Relaxed structures from a DFT study of a vacancy of Mo in MoS2 (P63/mmc)

They can include metastable forms and reference structures, such as a clean host or a free molecule. Learned potentials proposed many of the starting structures, and made any amorphous part.

The perfect supercell (24 Mo and 48 S atoms), relaxed in HSE06:
72
Lattice="0 10.9777 0 9.507 -5.4889 0 -3.169 0 -12.324" pbc="T T T"
S 3.166 -1.836 -10.78
S 6.335 -1.836 -10.78
S -1.588 0.908 -10.78
S 1.581 0.908 -10.78
S 4.75 0.908 -10.78
S -0.003 3.652 -10.78
S 3.166 3.652 -10.78
S 6.335 3.652 -10.78
S -1.588 6.397 -10.78
S 1.581 6.397 -10.78
S 4.75 6.397 -10.78
S -0.003 9.141 -10.78
Mo 6.334 -3.666 -9.243
Mo 1.581 -0.922 -9.243
Mo 4.75 -0.922 -9.243
Mo -0.004 1.823 -9.243
Mo 3.165 1.823 -9.243
Mo 6.334 1.823 -9.243
Mo -1.588 4.567 -9.243
Mo 1.581 4.567 -9.243
Mo 4.75 4.567 -9.243
Mo -0.004 7.312 -9.243
Mo 3.165 7.312 -9.243
Mo -1.588 10.056 -9.243
S 3.166 -1.837 -7.706
S 6.335 -1.837 -7.706
S -1.588 0.908 -7.706
S 1.581 0.908 -7.706
S 4.75 0.908 -7.706
S -0.003 3.652 -7.706
S 3.166 3.652 -7.706
S 6.335 3.652 -7.706
S -1.588 6.396 -7.706
S 1.581 6.396 -7.706
S 4.75 6.396 -7.706
S -0.003 9.141 -7.706
S 6.341 -3.652 -4.618
S 1.588 -0.908 -4.618
S 4.757 -0.908 -4.618
S 7.926 -0.908 -4.618
S 0.003 1.837 -4.618
S 3.172 1.837 -4.618
S 6.341 1.837 -4.618
S 1.588 4.581 -4.618
S 4.757 4.581 -4.618
S 7.926 4.581 -4.618
S 0.003 7.326 -4.618
S 3.172 7.326 -4.618
Mo 7.926 -4.567 -3.081
Mo 3.173 -1.823 -3.081
Mo 6.342 -1.823 -3.081
Mo 1.588 0.922 -3.081
Mo 4.757 0.922 -3.081
Mo 7.926 0.922 -3.081
Mo 0.004 3.666 -3.081
Mo 3.173 3.666 -3.081
Mo 6.342 3.666 -3.081
Mo 1.588 6.411 -3.081
Mo 4.757 6.411 -3.081
Mo 0.004 9.155 -3.081
S 6.341 -3.652 -1.544
S 1.588 -0.908 -1.544
S 4.757 -0.908 -1.544
S 7.926 -0.908 -1.544
S 0.003 1.836 -1.544
S 3.172 1.836 -1.544
S 6.341 1.836 -1.544
S 1.588 4.581 -1.544
S 4.757 4.581 -1.544
S 7.926 4.581 -1.544
S 0.003 7.325 -1.544
S 3.172 7.325 -1.544

The perfect supercell (80 Mo and 160 S atoms), relaxed in HSE06:
240
Lattice="17.4295 -2.7444 0 -6.338 10.9777 12.324 6.338 -10.9777 12.324" pbc="T T T"
S 6.34 -1.829 1.544
S 9.509 -1.829 1.544
S 12.678 -1.829 1.544
S 15.847 -1.829 1.544
S 1.586 0.915 1.544
Mo 9.509 -3.659 3.081
Mo 12.678 -3.659 3.081
Mo 15.847 -3.659 3.081
Mo 1.586 -0.914 3.081
Mo 4.755 -0.914 3.081
Mo 7.924 -0.914 3.081
Mo 11.093 -0.914 3.081
Mo 14.262 -0.914 3.081
Mo 0.002 1.83 3.081
Mo 3.171 1.83 3.081
S 7.924 -4.573 4.618
S 11.093 -4.573 4.618
S 14.262 -4.573 4.618
S 17.431 -4.573 4.618
S 3.171 -1.829 4.618
S 6.34 -1.829 4.618
S 9.509 -1.829 4.618
S 12.678 -1.829 4.618
S 15.847 -1.829 4.618
S 1.586 0.915 4.618
S 4.755 0.915 4.618
S 7.924 0.915 4.618
S 11.093 0.915 4.618
S 14.262 0.915 4.618
S 0.002 3.66 4.618
S 19.012 -9.149 7.706
S 4.752 -6.404 7.706
S 7.921 -6.404 7.706
S 11.09 -6.404 7.706
S 14.259 -6.404 7.706
S 17.428 -6.404 7.706
S 3.167 -3.66 7.706
S 6.336 -3.66 7.706
S 9.505 -3.66 7.706
S 12.674 -3.66 7.706
S 15.843 -3.66 7.706
S 1.583 -0.915 7.706
S 4.752 -0.915 7.706
S 7.921 -0.915 7.706
S 11.09 -0.915 7.706
S 14.259 -0.915 7.706
S -0.002 1.829 7.706
S 3.167 1.829 7.706
S 6.336 1.829 7.706
S 9.505 1.829 7.706
S 12.674 1.829 7.706
S -1.586 4.573 7.706
S 1.583 4.573 7.706
S 4.752 4.573 7.706
S 7.921 4.573 7.706
Mo 17.428 -10.064 9.243
Mo 20.597 -10.064 9.243
Mo 6.336 -7.319 9.243
Mo 9.505 -7.319 9.243
Mo 12.674 -7.319 9.243
Mo 15.843 -7.319 9.243
Mo 19.012 -7.319 9.243
Mo 4.752 -4.575 9.243
Mo 7.921 -4.575 9.243
Mo 11.09 -4.575 9.243
Mo 14.259 -4.575 9.243
Mo 17.428 -4.575 9.243
Mo 3.167 -1.83 9.243
Mo 6.336 -1.83 9.243
Mo 9.505 -1.83 9.243
Mo 12.674 -1.83 9.243
Mo 15.843 -1.83 9.243
Mo 1.583 0.914 9.243
Mo 4.752 0.914 9.243
Mo 7.921 0.914 9.243
Mo 11.09 0.914 9.243
Mo 14.259 0.914 9.243
Mo -0.002 3.659 9.243
Mo 3.167 3.659 9.243
Mo 6.336 3.659 9.243
Mo 9.505 3.659 9.243
Mo 12.674 3.659 9.243
Mo -1.586 6.403 9.243
Mo 1.583 6.403 9.243
Mo 4.752 6.403 9.243
S 20.597 -11.893 10.78
S 6.336 -9.149 10.78
S 9.505 -9.149 10.78
S 12.674 -9.149 10.78
S 15.843 -9.149 10.78
S 19.012 -9.149 10.78
S 4.752 -6.404 10.78
S 7.921 -6.404 10.78
S 11.09 -6.404 10.78
S 14.259 -6.404 10.78
S 17.428 -6.404 10.78
S 3.167 -3.66 10.78
S 6.336 -3.66 10.78
S 9.505 -3.66 10.78
S 12.674 -3.66 10.78
S 15.843 -3.66 10.78
S 1.583 -0.915 10.78
S 4.752 -0.915 10.78
S 7.921 -0.915 10.78
S 11.09 -0.915 10.78
S 14.259 -0.915 10.78
S -0.002 1.829 10.78
S 3.167 1.829 10.78
S 6.336 1.829 10.78
S 9.505 1.829 10.78
S 12.674 1.829 10.78
S -1.586 4.573 10.78
S 1.583 4.573 10.78
S 4.752 4.573 10.78
S 7.921 4.573 10.78
S 11.09 4.573 10.78
S -3.171 7.318 10.78
S -0.002 7.318 10.78
S 3.167 7.318 10.78
S 6.336 7.318 10.78
S 11.093 -10.062 13.868
S 14.262 -10.062 13.868
S 17.431 -10.062 13.868
S 20.6 -10.062 13.868
S 6.34 -7.318 13.868
S 9.509 -7.318 13.868
S 12.678 -7.318 13.868
S 15.847 -7.318 13.868
S 19.016 -7.318 13.868
S 4.755 -4.573 13.868
S 7.924 -4.573 13.868
S 11.093 -4.573 13.868
S 14.262 -4.573 13.868
S 17.431 -4.573 13.868
S 3.171 -1.829 13.868
S 6.34 -1.829 13.868
S 9.509 -1.829 13.868
S 12.678 -1.829 13.868
S 15.847 -1.829 13.868
S 1.586 0.915 13.868
S 4.755 0.915 13.868
S 7.924 0.915 13.868
S 11.093 0.915 13.868
S 14.262 0.915 13.868
S 0.002 3.66 13.868
S 3.171 3.66 13.868
S 6.34 3.66 13.868
S 9.509 3.66 13.868
S 12.678 3.66 13.868
S -1.583 6.404 13.868
S 1.586 6.404 13.868
S 4.755 6.404 13.868
S 7.924 6.404 13.868
S 11.093 6.404 13.868
S -3.167 9.149 13.868
Mo 12.678 -9.147 15.405
Mo 15.847 -9.147 15.405
Mo 19.016 -9.147 15.405
Mo 4.755 -6.403 15.405
Mo 7.924 -6.403 15.405
Mo 11.093 -6.403 15.405
Mo 14.262 -6.403 15.405
Mo 17.431 -6.403 15.405
Mo 3.171 -3.659 15.405
Mo 6.34 -3.659 15.405
Mo 9.509 -3.659 15.405
Mo 12.678 -3.659 15.405
Mo 15.847 -3.659 15.405
Mo 1.586 -0.914 15.405
Mo 4.755 -0.914 15.405
Mo 7.924 -0.914 15.405
Mo 11.093 -0.914 15.405
Mo 14.262 -0.914 15.405
Mo 0.002 1.83 15.405
Mo 3.171 1.83 15.405
Mo 6.34 1.83 15.405
Mo 9.509 1.83 15.405
Mo 12.678 1.83 15.405
Mo -1.583 4.575 15.405
Mo 1.586 4.575 15.405
Mo 4.755 4.575 15.405
Mo 7.924 4.575 15.405
Mo 11.093 4.575 15.405
Mo -3.167 7.319 15.405
Mo 0.002 7.319 15.405
S 9.509 -7.318 16.942
S 12.678 -7.318 16.942
S 15.847 -7.318 16.942
S 19.016 -7.318 16.942
S 4.755 -4.573 16.942
S 7.924 -4.573 16.942
S 11.093 -4.573 16.942
S 14.262 -4.573 16.942
S 17.431 -4.573 16.942
S 3.171 -1.829 16.942
S 6.34 -1.829 16.942
S 9.509 -1.829 16.942
S 12.678 -1.829 16.942
S 15.847 -1.829 16.942
S 1.586 0.915 16.942
S 4.755 0.915 16.942
S 7.924 0.915 16.942
S 11.093 0.915 16.942
S 14.262 0.915 16.942
S 0.002 3.66 16.942
S 3.171 3.66 16.942
S 6.34 3.66 16.942
S 9.509 3.66 16.942
S 12.678 3.66 16.942
S -1.583 6.404 16.942
S 17.428 -6.404 20.03
S 3.167 -3.66 20.03
S 6.336 -3.66 20.03
S 9.505 -3.66 20.03
S 12.674 -3.66 20.03
S 15.843 -3.66 20.03
S 1.583 -0.915 20.03
S 4.752 -0.915 20.03
S 7.921 -0.915 20.03
S 11.09 -0.915 20.03
S 14.259 -0.915 20.03
S -0.002 1.829 20.03
S 3.167 1.829 20.03
S 6.336 1.829 20.03
S 9.505 1.829 20.03
Mo 14.259 -4.575 21.567
Mo 17.428 -4.575 21.567
Mo 3.167 -1.83 21.567
Mo 6.336 -1.83 21.567
Mo 9.505 -1.83 21.567
Mo 12.674 -1.83 21.567
Mo 15.843 -1.83 21.567
Mo 1.583 0.914 21.567
Mo 4.752 0.914 21.567
Mo 7.921 0.914 21.567
S 15.843 -3.66 23.104
S 1.583 -0.915 23.104
S 4.752 -0.915 23.104
S 7.921 -0.915 23.104
S 11.09 -0.915 23.104

A periodic cell (39 Mo and 80 S atoms, charge -1, net moment 1 μB), relaxed in HSE06:
119
Lattice="12.676 0 0 1.5845 -2.7444 -12.324 1.5845 13.7222 0" pbc="T T T"
S 3.291 -1.87 -10.778
S 6.381 -1.857 -10.788
S 9.463 -1.858 -10.787
S 12.554 -1.873 -10.776
S 4.767 0.898 -10.778
S 7.92 0.915 -10.782
S 11.078 0.895 -10.777
S 3.174 3.697 -10.803
S 6.331 3.669 -10.774
S 9.507 3.659 -10.776
S 12.674 3.691 -10.803
S 4.75 6.434 -10.784
S 7.925 6.392 -10.784
S 11.082 6.403 -10.786
S 14.267 6.421 -10.772
S 6.368 9.126 -10.781
S 9.505 9.122 -10.792
S 12.645 9.123 -10.78
S 3.168 9.211 -10.764
S 14.262 0.541 -10.255
Mo 4.816 -0.961 -9.245
Mo 11.028 -0.963 -9.243
Mo 7.921 -0.925 -9.244
Mo 6.342 1.829 -9.244
Mo 9.499 1.824 -9.243
Mo 3.257 1.927 -9.244
Mo 12.589 1.923 -9.242
Mo 4.747 4.61 -9.244
Mo 7.922 4.573 -9.244
Mo 11.09 4.59 -9.243
Mo 14.263 4.579 -9.243
Mo 6.349 7.307 -9.244
Mo 9.504 7.308 -9.244
Mo 12.66 7.307 -9.244
Mo 3.173 7.356 -9.244
Mo 7.949 10.04 -9.244
Mo 11.063 10.038 -9.244
Mo 4.817 10.08 -9.245
Mo 14.196 10.078 -9.244
S 1.587 0.546 -8.223
S 4.767 0.898 -7.71
S 7.92 0.916 -7.706
S 11.077 0.895 -7.709
S 3.174 3.698 -7.684
S 6.331 3.67 -7.714
S 9.506 3.659 -7.711
S 12.674 3.692 -7.683
S 4.75 6.435 -7.704
S 7.924 6.392 -7.704
S 11.082 6.404 -7.701
S 14.267 6.422 -7.715
S 6.368 9.127 -7.708
S 9.505 9.123 -7.696
S 12.645 9.124 -7.707
S 3.168 9.212 -7.725
S 4.873 11.853 -7.714
S 7.965 11.866 -7.7
S 11.047 11.864 -7.7
S 14.138 11.851 -7.71
S 1.584 -0.911 -4.625
S 4.755 -0.915 -4.624
S 7.924 -0.914 -4.62
S 11.091 -0.913 -4.621
S 3.165 1.826 -4.619
S 6.339 1.829 -4.619
S 9.509 1.829 -4.616
S 12.679 1.824 -4.617
S 1.585 4.572 -4.617
S 4.754 4.572 -4.618
S 7.924 4.571 -4.616
S 11.091 4.572 -4.615
S 3.168 7.318 -4.619
S 6.339 7.316 -4.62
S 9.509 7.315 -4.616
S 12.677 7.316 -4.617
S 4.754 10.062 -4.626
S 7.924 10.061 -4.621
S 11.093 10.062 -4.619
S 14.26 10.063 -4.624
Mo 1.586 0.913 -3.076
Mo 4.753 0.914 -3.084
Mo 7.923 0.915 -3.081
Mo 11.092 0.913 -3.078
Mo 3.169 3.657 -3.081
Mo 6.338 3.658 -3.081
Mo 9.508 3.657 -3.077
Mo 12.677 3.656 -3.082
Mo 1.585 6.402 -3.081
Mo 4.754 6.403 -3.083
Mo 7.923 6.402 -3.081
Mo 11.093 6.402 -3.078
Mo 3.169 9.149 -3.085
Mo 6.338 9.147 -3.086
Mo 9.508 9.147 -3.083
Mo 12.677 9.148 -3.082
Mo 4.754 11.892 -3.09
Mo 7.923 11.892 -3.086
Mo 11.093 11.893 -3.083
Mo 14.26 11.893 -3.088
S 4.754 10.065 -1.55
S 3.172 1.828 -1.543
S 6.337 1.828 -1.546
S 9.507 1.827 -1.541
S 12.677 1.829 -1.539
S 1.584 4.571 -1.543
S 4.753 4.574 -1.545
S 7.922 4.573 -1.543
S 11.096 4.57 -1.541
S 3.17 7.32 -1.547
S 6.337 7.319 -1.547
S 9.507 7.318 -1.545
S 12.678 7.319 -1.544
S 1.586 10.066 -1.548
S 7.921 10.063 -1.549
S 11.093 10.063 -1.547
S 3.171 12.803 -1.546
S 6.337 12.805 -1.55
S 9.507 12.806 -1.547
S 12.677 12.805 -1.544
